Relaxed structures from a DFT study of N on O's site in amorphous InGaZnO4 (cooled at 3 K/ps)

They can include metastable forms and reference structures, such as a clean host or a free molecule. Learned potentials proposed many of the starting structures, and made any amorphous part.

A periodic cell (24 Ga, 24 In, 1 N, 95 O and 24 Zn atoms, charge +1), relaxed in r2SCAN:
168
Lattice="12.854 0 0 0 12.854 0 0 0 12.854" pbc="T T T"
In 3.462 3.989 0
O 0.305 7.872 0.098
In 6.065 11.864 0.386
O 12.447 2.335 0.627
O 5.145 2.8 0.66
O 7.933 10.885 0.85
O 1.752 12.815 0.798
Ga 11.89 4.097 0.876
Zn 1.399 6.16 0.89
O 10.596 9.97 0.858
In 11.787 11.631 0.878
O 10.048 0.011 0.982
O 10.334 7.182 0.997
Ga 1.815 8.89 1.014
O 7.396 6.913 1.06
Ga 11.717 8.517 1.103
In 5.524 6.04 1.246
In 3.638 0.969 1.28
O 0.405 10.144 1.3
O 7.916 2.65 1.468
O 2.449 2.733 1.474
In 7.097 8.949 1.548
Zn 9.772 1.81 1.671
Zn 8.604 4.553 1.66
O 3.482 5.308 1.699
O 2.97 10.183 1.782
O 0.092 5.171 1.87
O 5.537 0.417 2.002
O 10.439 3.686 1.96
O 4.954 7.906 2.131
In 0.779 1.634 2.186
O 1.824 7.515 2.304
O 5.839 10.519 2.405
Zn 9.025 10.982 2.491
In 5.997 2.636 2.626
O 12.541 12.631 2.603
In 1.492 11.387 2.676
O 6.149 4.779 2.787
Ga 4.356 9.544 2.768
Zn 3.457 6.787 3.047
O 11.879 8.254 3.018
O 8.654 8.997 3.019
O 2.402 0.38 3.14
In 9.976 7.135 3.113
Zn 2.869 3.959 3.159
O 8.668 5.563 3.339
O 10.339 1.299 3.526
Zn 6.11 12.18 3.547
In 0.358 6.408 3.633
O 4.144 2.586 3.74
O 8.011 12.197 3.78
O 0.017 2.513 3.941
In 11.093 3.642 4.02
O 10.533 11.023 4.017
Ga 11.375 12.718 4.032
Ga 6.996 5.761 4.115
O 11.354 5.699 4.318
Ga 3.501 1.037 4.444
O 6.758 1.988 4.435
O 1.797 5.001 4.352
O 0.583 10.43 4.398
O 3.754 9.519 4.522
Ga 11.626 9.479 4.476
In 8.67 1.476 4.702
O 6.755 7.532 4.652
O 4.001 6.423 4.786
O 4.6 12.433 4.801
Zn 8.317 8.576 4.933
O 10.249 8.05 5.148
Zn 1.935 9.118 5.156
O 1.109 7.454 5.327
Zn 8.803 11.358 5.288
O 9.604 3.264 5.399
O 12.086 0.094 5.742
Zn 0.443 1.872 5.7
O 6.607 4.952 5.723
In 4.945 8.025 5.712
Ga 2.408 6.115 5.814
O 2.337 1.242 5.865
Zn 6.264 3.085 5.9
Ga 4.043 11.2 6.042
Zn 10.898 6.538 6.161
O 9.022 0.163 6.27
O 11.798 9.828 6.347
In 0.374 11.354 6.44
O 8.597 9.855 6.485
O 5.346 10.006 6.523
O 2.337 10.573 6.617
O 4.988 2.451 7.147
O 3.412 7.339 7.138
Ga 3.486 1.467 7.3
O 11.363 5.162 7.349
O 1.515 5.399 7.348
Ga 6.915 5.809 7.301
Zn 10.614 0.261 7.369
N 12.598 2.455 7.444
In 9.621 3.868 7.435
Ga 10.302 9.638 7.406
O 6.294 7.611 7.475
O 11.142 2.156 7.649
O 7.659 2.75 7.553
O 3.93 12.489 7.577
Zn 7.803 0.833 7.684
O 8.679 5.761 7.668
Ga 0.079 4.344 7.835
In 6.89 9.758 7.793
O 6.923 12.012 8.245
O 10.405 11.279 8.34
O 10.199 8.114 8.356
O 2.547 2.371 8.536
Zn 1.741 7.008 8.511
O 0.588 11.971 8.529
O 5.782 5.1 8.629
In 4.676 6.979 8.783
In 2.398 10.802 8.832
In 5.996 2.974 8.924
Ga 5.239 12.283 8.921
O 9.157 0.685 9.081
In 0.771 1.444 9.089
Zn 8.789 7.001 9.194
O 1.899 8.824 9.179
Zn 2.694 4.068 9.517
Zn 8.607 11.602 9.483
O 5.188 1.089 9.706
O 9.941 3.753 9.673
O 0.625 3.996 9.654
O 3.091 5.969 9.717
O 7.611 9.808 9.686
O 4.336 10.873 9.67
Ga 10.158 1.946 9.902
Zn 11.29 7.824 9.938
In 11.702 11.541 10.043
O 11.819 1.03 10.071
O 0.17 6.857 10.09
O 7.169 6.993 10.256
O 4.859 8.271 10.45
O 2.058 0.602 10.608
O 11.946 9.558 10.595
O 6.864 3.493 10.732
Zn 6.426 5.356 10.838
Ga 3.784 1.264 10.904
O 9.933 6.66 10.859
Ga 6.707 8.722 10.939
O 3.603 3.079 11.008
Ga 0.362 5.251 10.973
In 0.949 8.718 11.037
Ga 10.013 4.811 11.175
O 2.19 10.649 11.201
O 9.703 11.607 11.157
Ga 3.993 9.784 11.285
Zn 3.465 6.72 11.494
O 9.881 1.796 11.774
Ga 1.648 12.242 11.945
O 12.584 12.239 11.909
Zn 11.908 1.349 12.003
O 11.721 4.644 11.957
O 1.855 5.318 12.098
O 4.943 5.588 12.148
Ga 9.116 0.154 12.238
O 7.311 0.405 12.17
O 8.14 8.611 12.193
O 5.61 10.038 12.192
O 4.269 0.119 12.305
O 2.838 8.417 12.277
Zn 9.23 10.141 12.35
In 6.927 2.43 12.452
O 8.756 5.003 12.544
Ga 8.892 6.932 12.64

A periodic cell (24 Ga, 24 In, 1 N, 95 O and 24 Zn atoms, charge +1), relaxed in HSE06:
168
Lattice="12.854 0 0 0 12.854 0 0 0 12.854" pbc="T T T"
In 3.448 3.998 0.035
O 0.281 7.906 0.091
In 6.063 11.861 0.367
O 12.473 2.333 0.624
O 5.131 2.791 0.677
Zn 1.274 6.21 0.835
O 1.768 12.803 0.794
Ga 11.881 4.072 0.874
O 10.598 9.998 0.866
O 7.908 10.871 0.863
In 11.787 11.645 0.88
O 10.049 0.015 0.961
O 7.378 6.947 1.046
O 10.324 7.219 1
Ga 1.811 8.898 1.015
Ga 11.708 8.546 1.114
In 3.638 0.966 1.269
In 5.534 6.04 1.263
O 0.403 10.157 1.301
O 7.899 2.642 1.44
O 2.452 2.716 1.49
In 7.098 8.95 1.572
Zn 9.738 1.792 1.689
Zn 8.6 4.542 1.658
O 3.545 5.264 1.739
O 2.95 10.164 1.821
O 0.055 5.175 1.862
O 5.527 0.393 1.981
O 10.437 3.66 1.964
O 4.935 7.887 2.139
In 0.783 1.633 2.191
O 1.809 7.491 2.272
O 5.828 10.486 2.404
Zn 9.006 10.983 2.507
In 6.004 2.635 2.622
O 12.539 12.637 2.598
In 1.484 11.392 2.673
O 6.215 4.771 2.769
Ga 4.349 9.52 2.78
Zn 3.438 6.766 3.036
O 11.878 8.264 3.018
O 8.653 8.995 3.029
O 2.388 0.377 3.138
In 9.988 7.149 3.106
Zn 2.901 3.948 3.177
O 8.691 5.584 3.33
O 10.315 1.274 3.534
Zn 6.103 12.155 3.525
In 0.374 6.392 3.623
O 4.17 2.562 3.743
O 7.997 12.18 3.795
O 12.847 2.5 3.937
In 11.095 3.648 4.011
O 10.541 11.028 4.028
Ga 11.382 12.719 4.035
Ga 7.024 5.759 4.116
O 1.801 4.997 4.347
O 11.376 5.694 4.3
Ga 3.501 1.02 4.434
O 6.795 2.02 4.421
O 0.583 10.435 4.399
O 3.764 9.491 4.533
Ga 11.625 9.482 4.476
In 8.683 1.491 4.73
O 6.758 7.521 4.663
O 3.985 6.43 4.789
O 4.587 12.411 4.782
Zn 8.324 8.563 4.941
O 10.259 8.041 5.139
Zn 1.937 9.123 5.148
O 1.113 7.452 5.303
Zn 8.821 11.367 5.297
O 9.636 3.264 5.408
O 12.102 0.084 5.739
Zn 0.451 1.871 5.7
O 6.628 4.956 5.721
In 4.943 8.011 5.715
Ga 2.402 6.116 5.81
O 2.361 1.281 5.858
Zn 6.257 3.092 5.892
Zn 10.939 6.52 6.126
Ga 4.052 11.204 6.053
O 9.031 0.172 6.274
O 11.795 9.824 6.346
In 0.368 11.341 6.438
O 8.6 9.855 6.489
O 5.341 9.997 6.53
O 2.337 10.594 6.618
O 3.423 7.328 7.146
O 4.99 2.488 7.157
Ga 3.5 1.491 7.297
O 11.368 5.153 7.34
O 1.503 5.405 7.335
Ga 6.913 5.807 7.304
Zn 10.62 0.267 7.381
In 9.628 3.876 7.441
Ga 10.304 9.637 7.412
N 12.597 2.451 7.455
O 6.29 7.606 7.474
O 3.959 12.517 7.546
O 7.671 2.744 7.559
Zn 7.818 0.825 7.7
O 11.167 2.164 7.655
O 8.667 5.742 7.691
Ga 0.083 4.34 7.835
In 6.887 9.757 7.78
O 10.418 11.275 8.345
O 6.917 12.017 8.261
O 10.19 8.131 8.376
Zn 1.756 6.998 8.519
O 0.594 11.962 8.517
O 2.553 2.352 8.556
O 5.782 5.1 8.629
In 4.681 6.974 8.785
In 2.382 10.786 8.822
In 6.021 2.983 8.918
Ga 5.228 12.299 8.914
O 9.184 0.683 9.078
In 0.782 1.411 9.065
Zn 8.787 6.996 9.204
O 1.89 8.826 9.178
Zn 8.608 11.591 9.48
O 0.627 4.019 9.65
Zn 2.686 4.059 9.551
O 4.305 10.894 9.646
O 5.17 1.107 9.694
O 9.944 3.751 9.68
O 3.104 5.969 9.722
O 7.591 9.803 9.664
Ga 10.188 1.947 9.888
Zn 11.292 7.833 9.946
O 11.841 1.017 10.056
O 0.173 6.868 10.111
In 11.694 11.543 10.051
O 7.156 6.986 10.262
O 4.856 8.281 10.438
O 2.049 0.598 10.609
O 11.965 9.573 10.584
O 6.827 3.482 10.752
Ga 3.767 1.275 10.896
Zn 6.407 5.354 10.857
O 9.936 6.66 10.86
Ga 6.706 8.72 10.928
Ga 0.36 5.255 10.973
In 0.952 8.73 11.03
O 3.56 3.079 11.056
Ga 10.015 4.817 11.179
O 2.189 10.651 11.198
O 9.695 11.605 11.155
Ga 3.987 9.793 11.261
Zn 3.464 6.721 11.504
O 9.915 1.788 11.752
Ga 1.643 12.24 11.942
O 12.579 12.239 11.914
Zn 11.918 1.347 11.998
O 11.723 4.642 11.959
O 1.846 5.327 12.111
Ga 9.127 0.169 12.217
O 7.321 0.401 12.17
O 4.934 5.593 12.176
O 8.143 8.616 12.167
O 5.596 10.066 12.161
O 4.282 0.148 12.296
O 2.818 8.426 12.27
Zn 9.216 10.153 12.372
In 6.875 2.399 12.452
O 8.77 5.028 12.553
Ga 8.891 6.949 12.64

A periodic cell (24 Ga, 24 In, 96 O and 24 Zn atoms), relaxed in r2SCAN:
168
Lattice="12.854 0 0 0 12.854 0 0 0 12.854" pbc="T T T"
O 0.29 7.941 0.022
In 6.127 11.862 0.446
O 1.678 0.174 0.59
O 5.181 2.799 0.606
O 12.459 2.501 0.714
O 10.713 9.907 0.686
O 10.393 0.306 0.793
Zn 1.509 6.25 0.775
In 11.842 11.592 0.827
Ga 11.883 4.231 0.913
O 10.154 7.082 0.932
Ga 1.812 8.984 0.942
O 8.212 11.436 0.879
Ga 11.578 8.318 0.952
O 7.373 6.59 1.082
In 3.624 0.934 1.204
In 5.429 5.886 1.17
O 0.524 10.288 1.279
O 7.965 2.678 1.477
O 2.531 2.738 1.6
O 3.399 5.334 1.608
Zn 8.583 4.635 1.675
In 7.051 8.623 1.73
O 3.028 10.29 1.689
Zn 9.787 1.904 1.767
O 0.143 5.357 1.76
O 10.453 3.798 2.04
O 5.008 7.897 1.995
O 5.495 0.423 2.107
In 0.792 1.648 2.148
O 1.875 7.626 2.247
O 5.943 10.462 2.321
In 6.053 2.583 2.594
Zn 8.933 11.011 2.649
O 12.572 12.662 2.583
Ga 4.36 9.546 2.653
O 6.053 4.74 2.809
O 11.83 8.19 2.832
In 1.505 11.347 2.793
O 8.671 9.012 2.944
Zn 3.411 6.785 3.034
O 2.46 0.359 3.082
Zn 2.905 3.976 3.125
In 10.004 7.005 3.101
O 8.61 5.518 3.455
In 0.352 6.516 3.527
O 10.241 1.391 3.626
Zn 6.108 12.095 3.583
O 0.147 2.631 3.916
O 4.207 2.651 3.92
O 10.534 11.101 3.927
O 7.943 12.191 4.031
Ga 11.36 12.779 3.986
In 11.107 3.551 4.119
O 1.938 5.301 4.178
O 11.414 5.608 4.246
Ga 6.887 5.708 4.173
Ga 3.565 0.993 4.415
O 3.711 9.427 4.386
O 6.831 2.348 4.482
O 0.614 10.412 4.468
O 4.319 6.334 4.596
O 6.809 7.567 4.563
Ga 11.84 9.221 4.554
O 4.584 12.345 4.809
Zn 8.412 8.541 4.868
In 8.534 1.465 4.966
O 10.295 8.006 5.058
O 0.227 7.843 5.234
Zn 9.114 11.365 5.384
In 4.968 8.073 5.488
Zn 1.916 8.938 5.479
O 12.279 0.274 5.59
Zn 0.747 1.959 5.614
Zn 5.329 3.401 5.596
O 6.637 4.908 5.822
Ga 2.806 5.742 5.794
O 2.509 1.219 5.913
O 10.011 2.933 5.86
Zn 11.409 6.633 6.016
Ga 3.968 11.264 6.15
O 9.428 0.169 6.303
O 11.547 10.016 6.306
O 8.502 9.778 6.413
In 0.26 11.391 6.428
O 3.771 4.373 6.488
O 3.058 7.603 6.578
O 5.16 9.952 6.669
O 2.285 10.644 6.665
Zn 11.107 1.358 6.92
O 1.212 5.626 7.014
O 5.349 2.06 7.061
O 12.723 2.593 7.219
O 11.249 5.234 7.303
Ga 3.642 1.507 7.36
Ga 6.492 5.744 7.441
Ga 10.178 9.514 7.408
O 5.895 7.554 7.511
In 9.446 4.098 7.594
Ga 12.849 4.38 7.663
In 6.866 9.665 7.728
O 3.972 12.483 7.675
O 8.206 2.333 8.033
Zn 8.644 0.399 8.066
O 8.207 5.694 8.079
O 10.102 7.948 8.291
Zn 3.544 4.494 8.398
Zn 1.394 6.906 8.441
In 3.989 7.954 8.513
O 9.959 10.931 8.546
O 0.359 11.734 8.491
O 7.103 11.832 8.498
O 2.92 2.608 8.601
O 5.569 4.761 8.73
O 10.514 0.721 8.77
In 6.321 2.687 8.811
In 2.314 11.1 8.927
Ga 5.338 12.205 8.963
O 2.102 8.86 9.073
O 3.106 6.192 9.312
Zn 8.6 7.112 9.347
O 0.618 4.239 9.444
O 10.175 3.856 9.642
O 7.534 9.239 9.636
O 4.334 10.806 9.661
O 5.276 0.99 9.784
Zn 8.464 10.957 9.772
In 11.518 11.591 9.818
In 1.333 2.27 9.857
Zn 11.207 7.9 9.883
Ga 10.563 2.088 9.983
O 0.148 6.956 10.016
O 2.251 0.242 10.261
O 11.97 9.591 10.407
O 12.326 1.864 10.536
O 4.774 8.239 10.469
Zn 6.174 5.251 10.623
O 6.795 3.436 10.685
Ga 0.385 5.326 10.891
O 9.904 6.742 10.877
O 7.239 6.831 10.893
In 0.944 8.789 10.95
Ga 3.877 1.002 10.963
Ga 6.546 8.606 11.135
Ga 10.099 4.886 11.165
Zn 3.466 6.678 11.234
O 2.127 10.639 11.222
O 9.558 11.557 11.205
Ga 3.946 9.819 11.331
O 2.924 2.515 11.386
O 9.706 1.707 11.581
O 12.45 12.239 11.724
Ga 1.481 12.286 11.806
O 1.913 5.395 11.942
O 11.793 4.787 11.961
O 4.79 5.457 12.048
O 7.229 0.473 12.172
O 2.813 8.41 12.225
O 5.608 10.055 12.157
Zn 11.7 1.333 12.285
Ga 9.011 0.073 12.368
In 7.1 2.529 12.422
O 4.326 12.754 12.376
O 8.825 4.851 12.496
Ga 8.636 6.813 12.487
O 7.925 8.689 12.522
Zn 9.144 10.13 12.539
In 3.39 3.918 12.803

A periodic cell (24 Ga, 24 In, 1 N, 95 O and 24 Zn atoms, net moment 1 μB), relaxed in r2SCAN:
168
Lattice="12.854 0 0 0 12.854 0 0 0 12.854" pbc="T T T"
In 3.421 3.976 0.011
O 0.241 7.844 0.111
In 6.069 11.817 0.418
O 12.582 2.378 0.5
O 5.103 2.777 0.674
O 1.778 12.807 0.747
In 11.684 11.589 0.761
O 9.983 12.829 0.823
Ga 11.93 4.069 0.856
Zn 1.317 6.18 0.854
O 10.534 9.908 0.922
Ga 1.755 8.863 1.016
O 7.866 10.788 0.988
O 10.31 7.131 1.09
O 7.382 6.875 1.192
Ga 11.678 8.482 1.176
In 3.658 0.956 1.253
In 5.5 6.003 1.276
O 0.347 10.122 1.27
O 7.879 2.645 1.417
Zn 9.717 1.756 1.504
O 2.468 2.714 1.484
Zn 8.594 4.521 1.63
O 3.46 5.278 1.749
In 7.064 8.885 1.7
O 10.428 3.629 1.844
O 2.907 10.152 1.789
O 0.144 5.107 1.897
O 5.54 0.367 2.021
In 0.787 1.595 2.099
O 4.906 7.885 2.119
O 1.774 7.473 2.313
O 5.782 10.464 2.47
O 12.502 12.61 2.455
In 6.03 2.605 2.612
Zn 9.019 10.899 2.576
In 1.421 11.376 2.637
O 6.115 4.746 2.806
Ga 4.283 9.515 2.776
Zn 3.428 6.813 3.042
O 2.383 0.338 3.116
O 11.867 8.213 3.084
O 8.666 8.921 3.097
Zn 2.94 3.935 3.156
In 10.008 7.015 3.233
O 10.266 1.252 3.389
O 8.687 5.414 3.383
Zn 6.115 12.104 3.565
O 4.195 2.528 3.679
In 0.351 6.283 3.688
O 12.848 2.544 3.769
In 11.037 3.592 3.898
O 7.993 12.113 3.906
Ga 11.363 12.709 3.892
O 10.528 11 3.994
Ga 7.003 5.701 4.109
O 11.35 5.6 4.256
Ga 3.535 0.988 4.383
O 6.843 2.053 4.424
O 0.538 10.401 4.388
O 3.703 9.398 4.518
Ga 11.581 9.449 4.505
O 1.771 4.654 4.604
O 6.726 7.478 4.625
In 8.667 1.321 4.687
O 3.968 6.316 4.757
O 4.575 12.362 4.766
Zn 8.29 8.537 4.984
Zn 1.87 9.107 5.145
O 10.213 7.971 5.223
O 1.21 7.35 5.262
Zn 1.048 2.834 5.365
Zn 8.93 11.37 5.434
O 12.176 0.149 5.503
O 9.975 2.93 5.55
O 6.71 4.903 5.735
In 4.921 7.968 5.696
O 2.454 1.467 5.777
Ga 2.454 6.042 5.877
Zn 6.344 3.022 5.963
Ga 4.014 11.195 6.062
O 9.308 0.181 6.282
O 11.73 9.868 6.366
In 0.295 11.428 6.387
Zn 11.211 1.476 6.489
O 8.57 9.802 6.51
O 5.285 9.963 6.512
O 2.282 10.607 6.584
Zn 10.571 6.716 6.667
N 0.11 2.587 7.125
O 3.471 7.258 7.148
O 4.965 2.586 7.174
Ga 3.518 1.53 7.274
Ga 6.934 5.822 7.283
O 11.326 5.143 7.43
O 1.514 5.443 7.41
In 9.566 3.895 7.547
O 6.301 7.605 7.456
Ga 10.258 9.659 7.476
O 3.942 12.538 7.517
O 7.681 2.7 7.553
O 8.723 5.864 7.628
Ga 0.074 4.375 7.841
In 6.843 9.789 7.791
Zn 8.448 0.849 7.876
O 10.342 2.015 8.051
O 6.957 11.952 8.213
O 10.252 8.016 8.292
O 2.522 2.343 8.543
Zn 1.784 7.025 8.548
O 10.198 11.147 8.513
O 0.55 12 8.459
O 5.864 5.076 8.622
In 4.739 6.924 8.815
In 2.357 10.837 8.801
In 6.08 2.917 8.924
Ga 5.281 12.302 8.851
In 0.701 1.424 8.952
O 1.916 8.841 9.167
Zn 8.739 7.047 9.276
Zn 2.67 4.038 9.535
O 4.319 10.898 9.597
Zn 8.518 11.508 9.568
O 5.161 1.086 9.67
O 0.583 3.972 9.653
O 3.122 5.938 9.73
O 7.579 9.686 9.692
O 8.715 0.695 9.812
O 9.792 3.849 9.795
Ga 10.093 1.988 9.91
O 11.811 1.029 10.023
Zn 11.288 7.836 9.983
In 11.625 11.561 9.986
O 0.179 6.859 10.09
O 7.087 6.969 10.27
O 2.039 0.553 10.517
O 4.803 8.262 10.466
O 11.981 9.568 10.532
O 6.799 3.463 10.776
Ga 3.744 1.236 10.857
Zn 6.443 5.316 10.907
O 9.904 6.749 10.907
O 3.539 3.047 11.029
Ga 0.349 5.247 10.963
In 0.948 8.726 11.033
Ga 6.646 8.703 10.985
Ga 9.991 4.888 11.244
Ga 3.967 9.824 11.224
O 2.191 10.65 11.17
O 9.721 11.489 11.225
Zn 3.459 6.73 11.503
O 9.993 1.892 11.844
Zn 11.952 1.355 11.941
Ga 1.622 12.248 11.895
O 12.578 12.217 11.852
Ga 9.115 0.231 11.973
O 11.712 4.745 11.991
O 1.841 5.317 12.095
O 4.917 5.579 12.182
O 5.566 10.061 12.155
O 4.294 0.136 12.275
O 7.307 0.349 12.265
O 2.78 8.41 12.28
O 8.049 8.583 12.264
In 6.831 2.333 12.439
Zn 9.126 10.144 12.453
O 8.688 5.069 12.56
Ga 8.859 6.962 12.751

A periodic cell (24 Ga, 24 In, 1 N, 95 O and 24 Zn atoms, net moment 1 μB), relaxed in HSE06:
168
Lattice="12.854 0 0 0 12.854 0 0 0 12.854" pbc="T T T"
In 3.415 3.98 0.033
O 0.217 7.873 0.113
In 6.077 11.827 0.387
O 12.589 2.361 0.506
O 5.103 2.773 0.685
O 1.795 12.795 0.745
Zn 1.237 6.207 0.828
In 11.694 11.605 0.761
O 10.005 12.846 0.776
Ga 11.93 4.042 0.861
O 10.538 9.944 0.946
Ga 1.749 8.862 1.024
O 7.845 10.787 1.001
O 10.297 7.17 1.099
In 3.662 0.954 1.245
O 7.351 6.918 1.154
Ga 11.667 8.509 1.192
In 5.5 6.008 1.286
O 0.349 10.133 1.273
O 7.87 2.643 1.407
Zn 9.705 1.74 1.511
O 2.472 2.695 1.482
Zn 8.606 4.512 1.634
In 7.063 8.891 1.719
O 3.494 5.248 1.77
O 2.891 10.13 1.824
O 10.434 3.606 1.858
O 0.134 5.092 1.892
O 5.534 0.34 1.993
In 0.795 1.589 2.098
O 4.886 7.865 2.128
O 1.76 7.453 2.299
O 5.777 10.425 2.484
O 12.506 12.609 2.455
In 6.034 2.617 2.61
Zn 9.009 10.885 2.594
In 1.421 11.377 2.633
O 6.146 4.751 2.796
Ga 4.278 9.49 2.788
Zn 3.415 6.793 3.039
O 2.372 0.333 3.115
O 11.859 8.227 3.09
O 8.657 8.919 3.106
Zn 2.959 3.92 3.164
In 10.025 7.019 3.236
O 10.25 1.214 3.39
O 8.685 5.451 3.365
Zn 6.104 12.078 3.54
O 4.207 2.498 3.66
In 0.364 6.251 3.686
O 12.838 2.528 3.764
In 11.044 3.585 3.902
O 7.98 12.108 3.915
Ga 11.373 12.699 3.892
O 10.529 11.001 4.01
Ga 7.011 5.707 4.112
O 11.359 5.589 4.22
Ga 3.535 0.97 4.373
O 6.86 2.083 4.415
O 0.54 10.408 4.392
O 3.707 9.361 4.524
Ga 11.58 9.451 4.508
O 1.77 4.653 4.595
O 6.719 7.474 4.641
In 8.655 1.308 4.67
O 4.562 12.34 4.747
O 3.956 6.314 4.768
Zn 8.291 8.525 4.989
Zn 1.871 9.105 5.129
O 1.21 7.344 5.239
O 10.211 7.958 5.225
Zn 1.051 2.825 5.353
Zn 8.932 11.376 5.438
O 12.17 0.13 5.513
O 9.969 2.92 5.531
O 6.727 4.913 5.74
In 4.915 7.957 5.702
O 2.486 1.49 5.768
Ga 2.447 6.048 5.876
Zn 6.354 3.033 5.968
Ga 4.024 11.206 6.077
O 9.28 0.197 6.283
O 11.732 9.865 6.365
In 0.297 11.416 6.385
Zn 11.137 1.424 6.468
O 8.572 9.806 6.514
O 5.28 9.959 6.515
O 2.289 10.623 6.587
Zn 10.558 6.719 6.695
N 0.15 2.595 7.143
O 4.973 2.612 7.187
O 3.476 7.258 7.154
Ga 3.531 1.554 7.272
Ga 6.933 5.826 7.291
O 11.327 5.124 7.406
O 1.504 5.458 7.4
O 6.294 7.602 7.46
Ga 10.261 9.656 7.475
O 3.976 12.567 7.49
O 7.683 2.711 7.573
In 9.573 3.893 7.55
O 8.721 5.851 7.64
Ga 0.079 4.384 7.849
In 6.838 9.797 7.777
Zn 8.435 0.865 7.889
O 10.361 2.037 8.049
O 6.951 11.953 8.225
O 10.256 8.019 8.296
O 0.565 11.99 8.445
O 10.214 11.138 8.514
O 2.521 2.327 8.551
O 5.865 5.087 8.631
Zn 1.792 7.021 8.559
In 4.735 6.929 8.814
In 2.345 10.816 8.794
Ga 5.274 12.317 8.845
In 0.711 1.386 8.936
In 6.085 2.931 8.93
O 1.909 8.843 9.175
Zn 8.743 7.028 9.293
Zn 2.656 4.03 9.561
O 4.296 10.914 9.572
Zn 8.525 11.492 9.56
O 5.15 1.1 9.662
O 0.584 4.003 9.655
O 3.132 5.941 9.733
O 7.564 9.682 9.666
O 8.744 0.69 9.816
O 9.8 3.857 9.801
Ga 10.116 1.995 9.897
O 11.829 1.01 10.007
Zn 11.294 7.844 9.99
In 11.617 11.56 9.996
O 0.185 6.872 10.112
O 7.09 6.964 10.288
O 2.034 0.556 10.524
O 4.809 8.271 10.458
O 12 9.579 10.523
O 6.77 3.458 10.792
Ga 3.734 1.248 10.851
Zn 6.412 5.317 10.914
O 9.917 6.744 10.906
Ga 0.349 5.257 10.973
In 0.952 8.737 11.036
Ga 6.657 8.704 10.975
O 3.515 3.049 11.059
Ga 3.972 9.832 11.2
O 2.202 10.652 11.168
O 9.717 11.487 11.218
Ga 9.999 4.889 11.254
Zn 3.451 6.728 11.511
O 10.018 1.902 11.816
Ga 9.125 0.251 11.929
Zn 11.954 1.346 11.936
Ga 1.627 12.245 11.893
O 12.583 12.211 11.853
O 11.719 4.741 12.002
O 1.839 5.324 12.108
O 5.564 10.088 12.127
O 4.905 5.581 12.204
O 8.073 8.6 12.232
O 4.303 0.162 12.267
O 7.321 0.361 12.259
O 2.759 8.412 12.278
In 6.807 2.323 12.445
Zn 9.126 10.168 12.479
O 8.713 5.091 12.578
Ga 8.857 6.981 12.75
